Relaxed structures from a DFT study of these cases:
- a 2-atom Cu cluster on chlorinated monoclinic HfO2(-111), with 2.3 terminal Cl and 6.9 bridging Cl per nm²
- a single Cu adatom on chlorinated monoclinic HfO2(-111), with 2.3 terminal Cl and 6.9 bridging Cl per nm²
- a 3-atom Cu cluster on chlorinated monoclinic HfO2(-111), with 2.3 terminal Cl and 6.9 bridging Cl per nm²

They can include metastable forms and reference structures, such as a clean host or a free molecule. Learned potentials proposed many of the starting structures, and made any amorphous part.

A slab (Cl24CuHf36O60, net moment 1 μB), relaxed in r2SCAN+rVV10 with the first 42 atoms held:
121
Lattice="11.8704 0 0 -4.9449 11.0328 0 0 0 29.8" pbc="T T F"
Cl 4.512 2.11 2
Cl -1.093 5.788 2
Cl 5.172 9.465 2
Cl -0.351 2.509 2.469
Cl 5.914 6.186 2.469
Cl 0.309 9.864 2.469
Cl 7.945 3.608 2.684
Cl 2.34 7.286 2.684
Cl -3.266 10.963 2.684
Cl 7.888 0.628 2.99
Cl 2.283 4.305 2.99
Cl -3.322 7.983 2.99
O 10.39 0.468 4.191
Hf 9.594 2.335 4.177
O 4.785 4.146 4.191
Hf 3.989 6.013 4.177
O -0.82 7.824 4.191
Hf -1.616 9.69 4.177
Hf 3.752 2.41 4.281
Hf -1.853 6.087 4.281
Hf 4.412 9.765 4.281
O 4.139 0.48 4.472
O -1.466 4.158 4.472
O 4.8 7.835 4.472
Hf 6.124 0.074 4.666
Hf 0.519 3.752 4.666
Hf 6.784 7.429 4.666
O 1.78 2.051 4.76
O 8.045 5.728 4.76
O 2.44 9.406 4.76
Hf 0.452 0.42 4.874
Hf 6.717 4.098 4.874
Hf 1.112 7.776 4.874
O 5.896 2.092 5.122
O 0.29 5.77 5.122
O 6.556 9.447 5.122
O -0.585 2.196 5.509
O 5.681 5.874 5.509
O 0.076 9.551 5.509
O 8.383 2.891 5.671
O 2.778 6.569 5.671
O -2.828 10.246 5.671
O 3.761 2.919 6.381
O -1.841 6.598 6.382
O 4.414 10.275 6.396
O 1.009 3.873 6.742
O 7.285 7.547 6.75
O 6.625 0.183 6.752
O 0.234 0.29 6.982
O 6.494 3.967 6.99
O 0.892 7.641 6.986
Hf 5.454 2.023 7.283
Hf -0.167 5.712 7.288
Hf 6.083 9.401 7.278
O 4.207 0.411 7.474
O -1.417 4.092 7.476
O 4.86 7.764 7.465
Hf -0.288 2.316 7.611
Hf 5.996 5.996 7.621
Hf 0.4 9.655 7.635
Hf 8.518 3.464 7.685
Hf 2.928 7.154 7.669
Hf -2.664 10.843 7.654
O 9.669 1.692 7.828
O 4.071 5.369 7.837
O -1.546 9.053 7.844
Hf 2.809 3.756 7.949
Hf 8.421 0.07 8.009
Hf -2.773 7.412 7.965
O 1.749 1.828 8.27
O 8.02 5.502 8.297
O 2.444 9.158 8.284
O 7.235 1.908 8.499
O 1.633 5.59 8.514
O -3.964 9.28 8.498
O 4.461 2.856 8.869
O -1.097 6.541 8.882
O 5.176 10.221 8.892
O -0.151 2.876 9.644
O 0.521 10.11 9.644
O 6.141 6.573 9.657
O 8.791 3.568 9.771
O 3.251 7.228 9.762
O -2.333 10.977 9.766
O 2.369 3.676 10.118
O -3.206 7.377 10.129
O 3.002 11 10.152
Hf 1.521 1.701 10.367
Hf 7.817 5.357 10.408
Hf 2.224 9.01 10.41
O 0.234 0.061 10.535
O 6.453 3.766 10.531
Hf -3.469 9.395 10.494
Hf 7.595 2.005 10.641
Hf 2.129 5.688 10.584
O 0.864 7.392 10.55
O 9.65 1.599 10.807
Hf 4.496 3.291 10.903
O 4.115 5.256 10.896
Hf -1.117 7.086 11.007
O -1.543 9.051 11.005
Hf 5.155 10.728 11.004
Hf -1.418 3.419 11.123
O -2.139 5.319 11.096
O 4.177 8.957 11.109
Hf 4.926 7.09 11.165
Hf -0.598 10.881 11.169
O 3.357 1.645 11.257
Cl 0.372 5.074 12.237
Cl 6.761 8.861 12.283
Cl 5.939 1.613 12.54
Cl 0.296 2.101 12.611
Cl 6.608 5.863 12.634
Cl 1.103 9.616 12.593
Cl 8.601 3.265 12.847
Cl 2.96 6.958 12.819
Cl -1.718 7.278 13.344
Cl -2.169 10.669 13.316
Cl 4.458 10.972 13.311
Cl 3.623 3.755 13.422
Cu 2.997 1.733 13.69

A slab (Cl24CuHf36O60, net moment 1 μB), relaxed in r2SCAN+rVV10 with the first 42 atoms held:
121
Lattice="11.8704 0 0 -4.9449 11.0328 0 0 0 29.8" pbc="T T F"
Cl 4.512 2.11 2
Cl -1.093 5.788 2
Cl 5.172 9.465 2
Cl -0.351 2.509 2.469
Cl 5.914 6.186 2.469
Cl 0.309 9.864 2.469
Cl 7.945 3.608 2.684
Cl 2.34 7.286 2.684
Cl -3.266 10.963 2.684
Cl 7.888 0.628 2.99
Cl 2.283 4.305 2.99
Cl -3.322 7.983 2.99
O 10.39 0.468 4.191
Hf 9.594 2.335 4.177
O 4.785 4.146 4.191
Hf 3.989 6.013 4.177
O -0.82 7.824 4.191
Hf -1.616 9.69 4.177
Hf 3.752 2.41 4.281
Hf -1.853 6.087 4.281
Hf 4.412 9.765 4.281
O 4.139 0.48 4.472
O -1.466 4.158 4.472
O 4.8 7.835 4.472
Hf 6.124 0.074 4.666
Hf 0.519 3.752 4.666
Hf 6.784 7.429 4.666
O 1.78 2.051 4.76
O 8.045 5.728 4.76
O 2.44 9.406 4.76
Hf 0.452 0.42 4.874
Hf 6.717 4.098 4.874
Hf 1.112 7.776 4.874
O 5.896 2.092 5.122
O 0.29 5.77 5.122
O 6.556 9.447 5.122
O -0.585 2.196 5.509
O 5.681 5.874 5.509
O 0.076 9.551 5.509
O 8.383 2.891 5.671
O 2.778 6.569 5.671
O -2.828 10.246 5.671
O 3.755 2.932 6.382
O -1.842 6.602 6.39
O 4.428 10.269 6.387
O 6.617 0.183 6.739
O 7.287 7.549 6.75
O 1.022 3.873 6.756
O 0.23 0.288 6.992
O 6.487 3.974 6.982
O 0.891 7.646 6.986
Hf 5.43 2.039 7.274
Hf -0.162 5.71 7.282
Hf 6.113 9.386 7.276
O 4.188 0.41 7.447
O -1.399 4.083 7.444
O 4.857 7.77 7.454
Hf 5.993 5.994 7.625
Hf 0.38 9.671 7.618
Hf -0.283 2.322 7.664
Hf 8.532 3.488 7.653
Hf 2.928 7.157 7.665
Hf -2.687 10.841 7.673
O 9.669 1.674 7.839
O 4.066 5.374 7.835
O -1.54 9.051 7.837
Hf 8.414 0.068 7.952
Hf 2.818 3.74 7.98
Hf -2.779 7.414 7.985
O 1.743 1.833 8.302
O 8.026 5.498 8.283
O 2.414 9.179 8.288
O 7.237 1.915 8.457
O 1.635 5.599 8.52
O -3.973 9.266 8.522
O 4.479 2.832 8.878
O -1.109 6.508 8.889
O 5.172 10.206 8.892
O 6.146 6.593 9.644
O 0.559 10.293 9.644
O -0.212 2.784 9.726
O 8.92 3.54 9.688
O 3.253 7.284 9.755
O -2.382 10.952 9.761
O 8.028 0.021 10.101
O 2.357 3.683 10.148
O -3.22 7.357 10.147
Hf 1.52 1.692 10.43
O 6.445 3.751 10.427
Hf 7.825 5.324 10.402
Hf 2.211 9.047 10.398
O 0.185 0.045 10.542
Hf 7.703 2.083 10.506
O 0.873 7.444 10.507
Hf 2.122 5.716 10.571
Hf -3.468 9.374 10.577
O 4.105 5.306 10.808
O -1.473 8.984 10.789
Hf 5.136 10.72 10.924
Hf 4.489 3.374 10.985
Hf -1.112 7.039 10.988
O 3.487 1.625 11.129
Hf 4.923 7.112 11.14
Hf -0.687 10.804 11.138
O 9.572 1.596 11.234
O -2.178 5.308 11.162
O 4.124 8.998 11.155
Hf -1.459 3.434 11.312
Cl 0.385 5.166 12.245
Cl 6.099 1.593 12.326
Cl 6.651 8.786 12.261
Cl 0.451 2.174 12.647
Cl 6.616 5.769 12.6
Cl 1.016 9.598 12.601
Cl 2.987 6.941 12.815
Cl -2.604 10.582 12.816
Cl 3.773 3.678 13.283
Cl -1.775 7.384 13.288
Cl 4.428 10.685 13.529
Cl 9.604 3.796 13.784
Cu 9.466 1.711 13.926

A slab (Cl24CuHf36O60, net moment 1 μB), relaxed in r2SCAN+rVV10 with the first 42 atoms held:
121
Lattice="11.8704 0 0 -4.9449 11.0328 0 0 0 29.8" pbc="T T F"
Cl 4.512 2.11 2
Cl -1.093 5.788 2
Cl 5.172 9.465 2
Cl -0.351 2.509 2.469
Cl 5.914 6.186 2.469
Cl 0.309 9.864 2.469
Cl 7.945 3.608 2.684
Cl 2.34 7.286 2.684
Cl -3.266 10.963 2.684
Cl 7.888 0.628 2.99
Cl 2.283 4.305 2.99
Cl -3.322 7.983 2.99
O 10.39 0.468 4.191
Hf 9.594 2.335 4.177
O 4.785 4.146 4.191
Hf 3.989 6.013 4.177
O -0.82 7.824 4.191
Hf -1.616 9.69 4.177
Hf 3.752 2.41 4.281
Hf -1.853 6.087 4.281
Hf 4.412 9.765 4.281
O 4.139 0.48 4.472
O -1.466 4.158 4.472
O 4.8 7.835 4.472
Hf 6.124 0.074 4.666
Hf 0.519 3.752 4.666
Hf 6.784 7.429 4.666
O 1.78 2.051 4.76
O 8.045 5.728 4.76
O 2.44 9.406 4.76
Hf 0.452 0.42 4.874
Hf 6.717 4.098 4.874
Hf 1.112 7.776 4.874
O 5.896 2.092 5.122
O 0.29 5.77 5.122
O 6.556 9.447 5.122
O -0.585 2.196 5.509
O 5.681 5.874 5.509
O 0.076 9.551 5.509
O 8.383 2.891 5.671
O 2.778 6.569 5.671
O -2.828 10.246 5.671
O 3.769 2.924 6.392
O -1.845 6.599 6.385
O 4.417 10.28 6.384
O 1.019 3.875 6.747
O 7.277 7.539 6.746
O 6.631 0.196 6.753
O 0.222 0.294 6.982
O 6.495 3.966 6.988
O 0.894 7.647 6.992
Hf 5.455 2.024 7.27
Hf -0.17 5.722 7.289
Hf 6.097 9.39 7.274
O 4.211 0.412 7.434
O -1.412 4.089 7.45
O 4.849 7.762 7.453
Hf -0.28 2.315 7.62
Hf 5.988 5.995 7.622
Hf -2.676 10.848 7.649
Hf 8.532 3.48 7.666
Hf 2.921 7.162 7.675
Hf 0.378 9.677 7.666
O 9.667 1.693 7.841
O -1.539 9.042 7.846
O 4.066 5.364 7.86
Hf 8.426 0.055 7.981
Hf 2.803 3.742 7.961
Hf -2.778 7.419 7.977
O 1.754 1.833 8.265
O 8.013 5.5 8.294
O 2.408 9.18 8.307
O 7.237 1.917 8.519
O 1.631 5.592 8.516
O -3.963 9.274 8.462
O 4.494 2.813 8.899
O -1.096 6.534 8.89
O 5.144 10.185 8.878
O -0.113 2.913 9.644
O 6.133 6.586 9.656
O 0.462 10.162 9.713
O -2.29 10.956 9.679
O 8.854 3.598 9.753
O 3.233 7.254 9.768
O 7.971 0.007 10.15
O 2.401 3.682 10.123
O -3.207 7.369 10.128
O 0.179 0.083 10.422
Hf 1.553 1.65 10.387
Hf 7.828 5.377 10.404
Hf 2.174 9.047 10.437
O 6.472 3.763 10.486
Hf -3.505 9.446 10.501
Hf 7.738 2.034 10.569
Hf 2.121 5.705 10.569
O 0.848 7.399 10.555
O 9.719 1.628 10.804
Hf 4.498 3.352 10.898
O 4.112 5.286 10.897
Hf -1.131 7.062 11.032
Hf 5.15 10.726 10.983
Hf -1.34 3.439 11.137
O -2.128 5.308 11.129
O -1.611 8.989 11.082
O 4.143 8.978 11.124
Hf 4.915 7.128 11.159
O 3.392 1.661 11.257
Hf -0.804 10.789 11.303
Cl 5.966 1.531 12.247
Cl 0.423 5.046 12.264
Cl 6.747 8.944 12.308
Cl 0.346 2.048 12.613
Cl 6.631 5.921 12.614
Cl 1.106 9.568 12.624
Cl 8.585 3.268 12.806
Cl 2.981 6.943 12.832
Cl 4.417 11.019 13.28
Cl 3.821 3.781 13.436
Cl -1.648 7.24 13.394
Cl -1.753 10.689 13.741
Cu 3.339 1.757 13.845

A slab (Cl24CuHf36O60, net moment 1 μB), relaxed in r2SCAN+rVV10 with the first 42 atoms held:
121
Lattice="11.8704 0 0 -4.9449 11.0328 0 0 0 29.8" pbc="T T F"
Cl 4.512 2.11 2
Cl -1.093 5.788 2
Cl 5.172 9.465 2
Cl -0.351 2.509 2.469
Cl 5.914 6.186 2.469
Cl 0.309 9.864 2.469
Cl 7.945 3.608 2.684
Cl 2.34 7.286 2.684
Cl -3.266 10.963 2.684
Cl 7.888 0.628 2.99
Cl 2.283 4.305 2.99
Cl -3.322 7.983 2.99
O 10.39 0.468 4.191
Hf 9.594 2.335 4.177
O 4.785 4.146 4.191
Hf 3.989 6.013 4.177
O -0.82 7.824 4.191
Hf -1.616 9.69 4.177
Hf 3.752 2.41 4.281
Hf -1.853 6.087 4.281
Hf 4.412 9.765 4.281
O 4.139 0.48 4.472
O -1.466 4.158 4.472
O 4.8 7.835 4.472
Hf 6.124 0.074 4.666
Hf 0.519 3.752 4.666
Hf 6.784 7.429 4.666
O 1.78 2.051 4.76
O 8.045 5.728 4.76
O 2.44 9.406 4.76
Hf 0.452 0.42 4.874
Hf 6.717 4.098 4.874
Hf 1.112 7.776 4.874
O 5.896 2.092 5.122
O 0.29 5.77 5.122
O 6.556 9.447 5.122
O -0.585 2.196 5.509
O 5.681 5.874 5.509
O 0.076 9.551 5.509
O 8.383 2.891 5.671
O 2.778 6.569 5.671
O -2.828 10.246 5.671
O 3.744 2.934 6.381
O -1.839 6.592 6.391
O 4.436 10.28 6.384
O 6.617 0.174 6.731
O 1.003 3.872 6.757
O 7.295 7.549 6.751
O 0.23 0.293 6.984
O 6.495 3.974 6.983
O 0.891 7.634 6.986
Hf 5.412 2.037 7.282
Hf -0.162 5.706 7.287
Hf 6.112 9.39 7.286
O 4.862 7.772 7.444
O 4.191 0.408 7.454
O -1.412 4.079 7.499
Hf -0.277 2.315 7.645
Hf 5.996 5.992 7.615
Hf 0.393 9.655 7.604
Hf 8.523 3.461 7.683
Hf 2.933 7.149 7.663
Hf -2.686 10.844 7.665
O 4.075 5.376 7.825
O -1.546 9.054 7.81
Hf 8.408 0.062 7.947
O 9.669 1.683 7.86
Hf 2.818 3.749 7.991
Hf -2.769 7.431 7.977
O 1.732 1.839 8.306
O 8.043 5.487 8.286
O 2.453 9.162 8.263
O 7.217 1.903 8.44
O 1.639 5.594 8.534
O -3.963 9.284 8.523
O 4.459 2.858 8.875
O -1.097 6.525 8.886
O 5.177 10.233 8.891
O 6.164 6.627 9.622
O 0.566 10.168 9.586
O -0.208 2.794 9.73
O 8.813 3.497 9.818
O 3.26 7.27 9.753
O -2.358 10.982 9.751
O 8.004 0.01 10.085
O -3.207 7.373 10.143
O 2.348 3.67 10.151
Hf 1.553 1.693 10.445
O 6.463 3.812 10.421
Hf 7.818 5.375 10.366
Hf 2.217 9.025 10.38
O 0.185 0.066 10.534
Hf 7.514 1.996 10.53
Hf 2.158 5.689 10.601
O 0.89 7.43 10.563
Hf -3.438 9.395 10.587
O 4.144 5.297 10.794
O -1.442 8.994 10.779
Hf 5.124 10.765 10.933
Hf 4.54 3.328 11.023
Hf -1.099 7.046 10.98
O -2.176 5.28 11.13
Hf 4.93 7.119 11.121
O 4.152 9.019 11.116
Hf -0.637 10.86 11.064
O 3.477 1.635 11.222
Hf -1.416 3.403 11.237
O 9.459 1.639 11.292
Cl 0.377 5.126 12.229
Cl 6.667 8.796 12.239
Cl 0.396 2.139 12.642
Cl 6.631 5.8 12.587
Cl 1.109 9.85 12.556
Cl 6.403 2.049 12.734
Cl 2.977 7.002 12.792
Cl -2.58 10.576 12.785
Cl 3.622 3.765 13.247
Cl -1.727 7.378 13.284
Cl 4.506 10.659 13.544
Cl 9.454 3.775 13.624
Cu 9.372 1.691 13.93

A slab (Cl24CuHf36O60, net moment 1 μB), relaxed in PBEsol with the first 42 atoms held:
121
Lattice="11.8704 0 0 -4.9449 11.0328 0 0 0 29.8" pbc="T T F"
Cl 4.512 2.11 2
Cl -1.093 5.788 2
Cl 5.172 9.465 2
Cl -0.351 2.509 2.469
Cl 5.914 6.186 2.469
Cl 0.309 9.864 2.469
Cl 7.945 3.608 2.684
Cl 2.34 7.286 2.684
Cl -3.266 10.963 2.684
Cl 7.888 0.628 2.99
Cl 2.283 4.305 2.99
Cl -3.322 7.983 2.99
O 10.39 0.468 4.191
Hf 9.594 2.335 4.177
O 4.785 4.146 4.191
Hf 3.989 6.013 4.177
O -0.82 7.824 4.191
Hf -1.616 9.69 4.177
Hf 3.752 2.41 4.281
Hf -1.853 6.087 4.281
Hf 4.412 9.765 4.281
O 4.139 0.48 4.472
O -1.466 4.158 4.472
O 4.8 7.835 4.472
Hf 6.124 0.074 4.666
Hf 0.519 3.752 4.666
Hf 6.784 7.429 4.666
O 1.78 2.051 4.76
O 8.045 5.728 4.76
O 2.44 9.406 4.76
Hf 0.452 0.42 4.874
Hf 6.717 4.098 4.874
Hf 1.112 7.776 4.874
O 5.896 2.092 5.122
O 0.29 5.77 5.122
O 6.556 9.447 5.122
O -0.585 2.196 5.509
O 5.681 5.874 5.509
O 0.076 9.551 5.509
O 8.383 2.891 5.671
O 2.778 6.569 5.671
O -2.828 10.246 5.671
O 3.744 2.929 6.383
O -1.84 6.588 6.393
O 4.435 10.274 6.386
O 6.615 0.173 6.732
O 1 3.87 6.758
O 7.293 7.548 6.752
O 0.229 0.291 6.982
O 6.496 3.971 6.981
O 0.89 7.633 6.983
Hf 5.407 2.03 7.279
Hf -0.166 5.7 7.282
Hf 6.108 9.384 7.281
O 4.86 7.766 7.446
O 4.188 0.402 7.456
O -1.415 4.074 7.5
Hf -0.274 2.316 7.645
Hf 5.999 5.992 7.615
Hf 0.396 9.656 7.607
Hf 8.518 3.454 7.682
Hf 2.927 7.143 7.661
Hf -2.692 10.836 7.664
O 4.074 5.374 7.821
O -1.545 9.051 7.809
O 9.67 1.679 7.858
Hf 8.41 0.06 7.951
Hf 2.821 3.748 7.995
Hf -2.766 7.428 7.981
O 1.73 1.833 8.304
O 8.039 5.483 8.286
O 2.45 9.158 8.265
O 7.216 1.901 8.443
O 1.64 5.592 8.531
O -3.964 9.281 8.52
O 4.461 2.857 8.874
O -1.101 6.515 8.884
O 5.175 10.225 8.891
O 6.159 6.616 9.621
O 0.56 10.167 9.591
O -0.209 2.784 9.728
O 8.818 3.498 9.819
O 3.26 7.272 9.753
O -2.355 10.976 9.751
O 8 0.005 10.085
O -3.209 7.366 10.144
O 2.348 3.664 10.152
Hf 1.55 1.683 10.442
Hf 7.812 5.366 10.365
Hf 2.207 9.017 10.379
O 0.182 0.059 10.539
Hf 7.523 1.995 10.529
O 6.466 3.803 10.451
Hf 2.158 5.685 10.596
O 0.886 7.422 10.564
Hf -3.442 9.389 10.583
O 4.143 5.292 10.79
O -1.448 8.984 10.78
Hf 5.12 10.756 10.931
Hf 4.532 3.321 11.026
Hf -1.104 7.036 10.98
Hf 4.923 7.117 11.116
O 4.135 9.017 11.143
Hf -0.647 10.847 11.072
O 3.469 1.626 11.234
Hf -1.414 3.399 11.236
O -2.188 5.274 11.152
O 9.461 1.632 11.286
Cl 0.371 5.119 12.215
Cl 6.653 8.794 12.22
Cl 0.409 2.153 12.631
Cl 6.627 5.818 12.575
Cl 1.093 9.823 12.551
Cl 6.368 1.991 12.696
Cl 2.964 6.972 12.775
Cl -2.605 10.555 12.771
Cl 3.66 3.77 13.25
Cl -1.687 7.38 13.283
Cl 4.548 10.668 13.548
Cl 9.49 3.761 13.634
Cu 9.436 1.689 13.906

A slab (Cl24CuHf36O60, net moment 1 μB), relaxed in rev-vdW-DF2 with the first 42 atoms held:
121
Lattice="11.8704 0 0 -4.9449 11.0328 0 0 0 29.8" pbc="T T F"
Cl 4.512 2.11 2
Cl -1.093 5.788 2
Cl 5.172 9.465 2
Cl -0.351 2.509 2.469
Cl 5.914 6.186 2.469
Cl 0.309 9.864 2.469
Cl 7.945 3.608 2.684
Cl 2.34 7.286 2.684
Cl -3.266 10.963 2.684
Cl 7.888 0.628 2.99
Cl 2.283 4.305 2.99
Cl -3.322 7.983 2.99
O 10.39 0.468 4.191
Hf 9.594 2.335 4.177
O 4.785 4.146 4.191
Hf 3.989 6.013 4.177
O -0.82 7.824 4.191
Hf -1.616 9.69 4.177
Hf 3.752 2.41 4.281
Hf -1.853 6.087 4.281
Hf 4.412 9.765 4.281
O 4.139 0.48 4.472
O -1.466 4.158 4.472
O 4.8 7.835 4.472
Hf 6.124 0.074 4.666
Hf 0.519 3.752 4.666
Hf 6.784 7.429 4.666
O 1.78 2.051 4.76
O 8.045 5.728 4.76
O 2.44 9.406 4.76
Hf 0.452 0.42 4.874
Hf 6.717 4.098 4.874
Hf 1.112 7.776 4.874
O 5.896 2.092 5.122
O 0.29 5.77 5.122
O 6.556 9.447 5.122
O -0.585 2.196 5.509
O 5.681 5.874 5.509
O 0.076 9.551 5.509
O 8.383 2.891 5.671
O 2.778 6.569 5.671
O -2.828 10.246 5.671
O 3.741 2.941 6.399
O -1.843 6.596 6.41
O 4.433 10.284 6.402
O 6.62 0.176 6.745
O 1.005 3.873 6.774
O 7.298 7.55 6.768
O 0.226 0.291 7.001
O 6.492 3.973 6.999
O 0.887 7.633 7.001
Hf 5.406 2.036 7.302
Hf -0.166 5.705 7.309
Hf 6.108 9.389 7.308
O 4.182 0.406 7.462
O -1.421 4.077 7.509
O 4.854 7.77 7.455
Hf 5.999 5.994 7.637
Hf 0.396 9.657 7.626
Hf -0.276 2.316 7.668
Hf 8.515 3.454 7.704
Hf 2.925 7.142 7.684
Hf -2.694 10.836 7.687
O -1.545 9.049 7.838
O 9.669 1.677 7.885
O 4.076 5.372 7.854
Hf 8.407 0.057 7.978
Hf 2.82 3.742 8.024
Hf -2.768 7.423 8.012
O 1.729 1.834 8.336
O 8.038 5.482 8.319
O 2.448 9.158 8.293
O 7.207 1.899 8.481
O 1.634 5.589 8.57
O -3.97 9.278 8.561
O 4.459 2.84 8.916
O -1.103 6.503 8.929
O 5.173 10.216 8.934
O 0.556 10.177 9.621
O 6.154 6.626 9.658
O -0.218 2.794 9.769
O 3.265 7.274 9.79
O -2.353 10.98 9.789
O 8.82 3.493 9.856
O 7.999 0.006 10.132
O 2.344 3.663 10.205
O -3.214 7.363 10.199
Hf 7.811 5.367 10.412
Hf 2.208 9.022 10.421
Hf 1.547 1.687 10.488
O 6.456 3.806 10.486
O 0.176 0.061 10.588
Hf 7.513 1.995 10.578
Hf 2.153 5.687 10.645
O 0.883 7.424 10.615
Hf -3.445 9.39 10.634
O -1.443 8.985 10.831
O 4.142 5.291 10.85
Hf -1.106 7.033 11.05
Hf 5.115 10.76 10.996
Hf 4.529 3.32 11.098
Hf -0.637 10.851 11.132
O -2.193 5.269 11.223
Hf 4.931 7.117 11.181
O 4.135 9.017 11.202
O 3.461 1.626 11.303
Hf -1.411 3.396 11.304
O 9.448 1.635 11.372
Cl 0.388 5.115 12.299
Cl 6.668 8.793 12.308
Cl 6.641 5.801 12.65
Cl 1.111 9.826 12.619
Cl 0.418 2.134 12.702
Cl 6.386 2.008 12.778
Cl 2.977 6.978 12.859
Cl -2.583 10.55 12.856
Cl 3.663 3.757 13.342
Cl -1.677 7.378 13.369
Cl 4.526 10.645 13.635
Cl 9.488 3.769 13.727
Cu 9.433 1.679 14.074

A slab (Cl24Cu2Hf36O60), relaxed in r2SCAN+rVV10 with the first 42 atoms held:
122
Lattice="11.8704 0 0 -4.9449 11.0328 0 0 0 29.8" pbc="T T F"
Cl 4.512 2.11 2
Cl -1.093 5.788 2
Cl 5.172 9.465 2
Cl -0.351 2.509 2.469
Cl 5.914 6.186 2.469
Cl 0.309 9.864 2.469
Cl 7.945 3.608 2.684
Cl 2.34 7.286 2.684
Cl -3.266 10.963 2.684
Cl 7.888 0.628 2.99
Cl 2.283 4.305 2.99
Cl -3.322 7.983 2.99
O 10.39 0.468 4.191
Hf 9.594 2.335 4.177
O 4.785 4.146 4.191
Hf 3.989 6.013 4.177
O -0.82 7.824 4.191
Hf -1.616 9.69 4.177
Hf 3.752 2.41 4.281
Hf -1.853 6.087 4.281
Hf 4.412 9.765 4.281
O 4.139 0.48 4.472
O -1.466 4.158 4.472
O 4.8 7.835 4.472
Hf 6.124 0.074 4.666
Hf 0.519 3.752 4.666
Hf 6.784 7.429 4.666
O 1.78 2.051 4.76
O 8.045 5.728 4.76
O 2.44 9.406 4.76
Hf 0.452 0.42 4.874
Hf 6.717 4.098 4.874
Hf 1.112 7.776 4.874
O 5.896 2.092 5.122
O 0.29 5.77 5.122
O 6.556 9.447 5.122
O -0.585 2.196 5.509
O 5.681 5.874 5.509
O 0.076 9.551 5.509
O 8.383 2.891 5.671
O 2.778 6.569 5.671
O -2.828 10.246 5.671
O 3.764 2.939 6.362
O -1.843 6.597 6.393
O 4.429 10.277 6.39
O 6.62 0.181 6.738
O 7.292 7.547 6.747
O 1.012 3.876 6.753
O 0.223 0.282 6.996
O 6.496 3.976 6.984
O 0.888 7.649 6.98
Hf 5.434 2.031 7.263
Hf -0.157 5.709 7.271
Hf 6.112 9.387 7.282
O 4.188 0.401 7.438
O 4.861 7.771 7.43
O -1.406 4.09 7.461
Hf 5.995 5.993 7.636
Hf 0.379 9.667 7.624
Hf -0.283 2.327 7.674
Hf 8.532 3.492 7.677
Hf 2.932 7.179 7.65
Hf -2.684 10.829 7.665
O 4.071 5.383 7.846
O -1.543 9.035 7.84
O 9.669 1.686 7.858
Hf 2.827 3.744 7.95
Hf 8.417 0.064 7.957
Hf -2.793 7.407 7.982
O 1.767 1.821 8.255
O 8.024 5.504 8.305
O 2.41 9.191 8.282
O 7.227 1.908 8.46
O 1.649 5.619 8.483
O -3.977 9.251 8.526
O 4.472 2.815 8.845
O -1.1 6.515 8.888
O 5.16 10.183 8.907
O 6.15 6.625 9.645
O -0.152 2.833 9.715
O 3.287 7.342 9.744
O 0.519 10.239 9.655
O 8.837 3.575 9.751
O -2.362 10.902 9.756
O 7.987 0.019 10.108
O 2.398 3.701 10.101
O -3.219 7.336 10.159
Hf 1.539 1.688 10.377
O 6.401 3.77 10.371
Hf 7.803 5.33 10.432
Hf 2.206 9.063 10.413
O 0.211 0.055 10.525
Hf 7.695 2.052 10.5
Hf 2.173 5.73 10.509
O 0.888 7.436 10.458
Hf -3.473 9.359 10.576
O 4.134 5.333 10.806
Hf 4.475 3.379 10.944
Hf -1.075 7 10.93
O -1.5 8.922 10.904
O 9.652 1.625 10.983
Hf 5.166 10.749 10.95
O 3.457 1.62 11.101
O -2.134 5.284 11.145
Hf 4.911 7.173 11.139
Hf -0.714 10.789 11.155
O 4.083 9.063 11.266
Hf -1.367 3.42 11.398
Cl 5.963 1.387 12.176
Cl 0.488 5.166 12.172
Cl 6.635 8.865 12.267
Cl 0.725 2.211 12.607
Cl 8.129 3.375 12.626
Cl 6.546 5.928 12.604
Cl 0.979 9.482 12.621
Cl 3.004 6.917 12.814
Cl -2.565 10.511 12.876
Cl 3.955 3.663 13.288
Cl -1.713 7.075 13.445
Cl 9.822 0.243 13.519
Cu 10.323 2.472 13.913
Cu -1.51 4.775 13.886
